Relaxed structures: CaZnPH

In CaZnPH, every Zn atom was replaced by Mg, Cd or Hg. Each began in the structure of CaZnPH, and the atoms and the lattice relaxed within its symmetry.

CaMgPH (R-3m), relaxed in PBEsol (VASP):
{"group": "R-3m", "cell": {"a": 4.181, "c": 28.7}, "sites": [["Ca", "3a", 0, 0, 0], ["Ca", "3b", 0, 0, 0.5], ["H", "6c", 0, 0, 0.1818], ["Mg", "6c", 0, 0, 0.2481], ["P", "6c", 0, 0, 0.3945]]}

CaCdPH (R-3m), relaxed in PBEsol (VASP):
{"group": "R-3m", "cell": {"a": 4.225, "c": 28.346}, "sites": [["Ca", "3a", 0, 0, 0], ["Ca", "3b", 0, 0, 0.5], ["Cd", "6c", 0, 0, 0.2465], ["H", "6c", 0, 0, 0.1796], ["P", "6c", 0, 0, 0.3936]]}

CaHgPH (R-3m), relaxed in r2SCAN (VASP):
{"group": "R-3m", "cell": {"a": 4.265, "c": 28.715}, "sites": [["Ca", "3a", 0, 0, 0], ["Ca", "3b", 0, 0, 0.5], ["H", "6c", 0, 0, 0.1801], ["Hg", "6c", 0, 0, 0.2461], ["P", "6c", 0, 0, 0.3938]]}

CaCdPH (R-3m), held on the lattice of CaZnPH, relaxed in PBEsol (VASP):
{"group": "R-3m", "cell": {"a": 3.981, "c": 28.253}, "sites": [["Ca", "3a", 0, 0, 0], ["Ca", "3b", 0, 0, 0.5], ["Cd", "6c", 0, 0, 0.2441], ["H", "6c", 0, 0, 0.1782], ["P", "6c", 0, 0, 0.3923]]}
